Relaxed structures: monolayer PtSe2 on V(110)

The learned potential PET-MAD placed the sheet on the contact. DFT then relaxed the sheet and the contact's outer planes.

The sheet on a slab of the contact (Pt8Se16V75), relaxed in r2SCAN+rVV10:
99
Lattice="-1.8422 9.5725 0 -9.2111 -3.1908 0 0 0 27.4953" pbc="T T F"
V -7.737 -0.638 7.073
V -5.158 -0.425 7.073
V -2.579 -0.213 7.073
V 0 0 7.073
V -8.843 1.702 7.073
V -6.264 1.914 7.073
V -3.684 2.127 7.073
V -1.105 2.34 7.073
V -9.948 4.042 7.073
V -7.369 4.254 7.073
V -4.79 4.467 7.073
V -2.211 4.68 7.073
V -8.474 6.594 7.073
V -5.895 6.807 7.073
V -3.316 7.02 7.073
V -8.474 -1.915 9.035
V -5.895 -1.702 9.035
V -9.58 0.425 9.035
V -7 0.638 9.035
V -4.421 0.851 9.035
V -1.842 1.064 9.035
V -8.106 2.978 9.035
V -5.527 3.191 9.035
V -2.948 3.404 9.035
V -9.211 5.318 9.035
V -6.632 5.531 9.035
V -4.053 5.744 9.035
V -1.474 5.956 9.035
V -5.158 8.083 9.035
V -2.579 8.296 9.035
V -7.737 -0.638 11.141
V -5.158 -0.425 11.141
V -2.579 -0.213 11.141
V 0 0 11.141
V -8.843 1.702 11.141
V -6.264 1.914 11.141
V -3.684 2.127 11.141
V -1.105 2.34 11.141
V -9.948 4.042 11.141
V -7.369 4.254 11.141
V -4.79 4.467 11.141
V -2.211 4.68 11.141
V -8.474 6.594 11.141
V -5.895 6.807 11.141
V -3.316 7.02 11.141
V -8.474 -1.915 13.211
V -5.895 -1.702 13.211
V -9.58 0.425 13.211
V -7 0.638 13.211
V -4.421 0.851 13.211
V -1.842 1.064 13.211
V -8.106 2.978 13.211
V -5.527 3.191 13.211
V -2.948 3.404 13.211
V -9.211 5.318 13.211
V -6.632 5.531 13.211
V -4.053 5.744 13.211
V -1.474 5.956 13.211
V -5.158 8.083 13.211
V -2.579 8.296 13.211
V -3.649 2.251 15.122
V -2.301 4.562 15.056
V -6.239 1.969 15.236
V -1.053 2.383 15.176
V -10.017 3.97 15.244
V -4.82 4.487 15.215
V -3.307 6.989 15.246
V -7.724 -0.591 15.341
V -5.106 -0.285 15.285
V -8.855 1.664 15.301
V -8.494 6.599 15.284
V -1.839 9.556 15.294
V -2.537 -0.17 15.367
V -7.367 4.233 15.486
V -5.873 6.821 15.497
Se -1.602 5.417 17.04
Se -5.842 -1.582 17.199
Se -3.954 1.302 17.235
Se -9.221 5.108 17.212
Se -0.364 1.496 17.32
Se -7.504 1.881 17.344
Se -5.663 4.901 17.407
Se -4.001 7.933 17.379
Pt -7.659 -2.421 18.836
Pt -5.87 0.67 18.787
Pt -7.533 3.892 18.848
Pt -5.813 6.983 18.825
Pt -1.978 7.127 18.812
Pt -2.152 0.488 18.885
Se -4.126 -0.507 20.14
Pt -9.929 0.703 20.134
Pt -3.463 3.87 20.116
Se -7.705 -0.312 20.203
Se -5.673 2.791 20.201
Se -7.665 6.046 20.177
Se -3.828 6.164 20.219
Se -2.03 9.155 20.168
Se -9.393 3.024 20.252
Se -2.091 2.068 20.753

The sheet on a slab of the contact (Pt8Se16V90), relaxed in r2SCAN+rVV10:
114
Lattice="-1.8422 9.5725 0 -9.2111 -3.1908 0 0 0 29.629" pbc="T T F"
V -8.474 -1.915 7.093
V -5.895 -1.702 7.093
V -9.58 0.425 7.093
V -7 0.638 7.093
V -4.421 0.851 7.093
V -1.842 1.064 7.093
V -8.106 2.978 7.093
V -5.527 3.191 7.093
V -2.948 3.404 7.093
V -9.211 5.318 7.093
V -6.632 5.531 7.093
V -4.053 5.744 7.093
V -1.474 5.956 7.093
V -5.158 8.083 7.093
V -2.579 8.296 7.093
V -7.737 -0.638 9.058
V -5.158 -0.425 9.058
V -2.579 -0.213 9.058
V 0 0 9.058
V -8.843 1.702 9.058
V -6.264 1.914 9.058
V -3.684 2.127 9.058
V -1.105 2.34 9.058
V -9.948 4.042 9.058
V -7.369 4.254 9.058
V -4.79 4.467 9.058
V -2.211 4.68 9.058
V -8.474 6.594 9.058
V -5.895 6.807 9.058
V -3.316 7.02 9.058
V -8.474 -1.915 11.157
V -5.895 -1.702 11.157
V -9.58 0.425 11.157
V -7 0.638 11.157
V -4.421 0.851 11.157
V -1.842 1.064 11.157
V -8.106 2.978 11.157
V -5.527 3.191 11.157
V -2.948 3.404 11.157
V -9.211 5.318 11.157
V -6.632 5.531 11.157
V -4.053 5.744 11.157
V -1.474 5.956 11.157
V -5.158 8.083 11.157
V -2.579 8.296 11.157
V -7.737 -0.638 13.245
V -5.158 -0.425 13.245
V -2.579 -0.213 13.245
V 0 0 13.245
V -8.843 1.702 13.245
V -6.264 1.914 13.245
V -3.684 2.127 13.245
V -1.105 2.34 13.245
V -9.948 4.042 13.245
V -7.369 4.254 13.245
V -4.79 4.467 13.245
V -2.211 4.68 13.245
V -8.474 6.594 13.245
V -5.895 6.807 13.245
V -3.316 7.02 13.245
V -8.474 -1.915 15.328
V -5.895 -1.702 15.328
V -9.58 0.425 15.328
V -7 0.638 15.328
V -4.421 0.851 15.328
V -1.842 1.064 15.328
V -8.106 2.978 15.328
V -5.527 3.191 15.328
V -2.948 3.404 15.328
V -9.211 5.318 15.328
V -6.632 5.531 15.328
V -4.053 5.744 15.328
V -1.474 5.956 15.328
V -5.158 8.083 15.328
V -2.579 8.296 15.328
V -2.307 4.551 17.18
V -3.649 2.254 17.257
V -1.055 2.382 17.291
V -4.827 4.488 17.344
V -5.102 -0.287 17.408
V -8.848 1.665 17.431
V -6.242 1.97 17.364
V -10.008 3.971 17.362
V -11.046 6.361 17.421
V -8.491 6.6 17.406
V -3.302 6.99 17.372
V -7.721 -0.593 17.476
V -2.534 -0.171 17.502
V -7.366 4.233 17.614
V -5.874 6.823 17.621
Se -1.6 5.434 19.152
Se -5.838 -1.587 19.316
Se -9.224 5.11 19.332
Se -3.96 1.298 19.364
Se -0.366 1.501 19.438
Se -7.502 1.879 19.473
Se -5.661 4.9 19.538
Se -3.999 7.93 19.509
Pt -5.873 0.673 20.924
Pt -1.976 7.127 20.948
Pt -7.662 -2.415 20.959
Pt -2.151 0.485 21.01
Pt -7.533 3.89 20.976
Pt -5.813 6.983 20.953
Se -4.127 -0.507 22.267
Se -7.709 -0.311 22.331
Pt -9.93 0.706 22.256
Se -5.674 2.796 22.338
Pt -3.471 3.875 22.255
Se -7.671 6.047 22.299
Se -2.025 9.159 22.294
Se -9.391 3.024 22.38
Se -3.828 6.169 22.356
Se -2.094 2.069 22.874
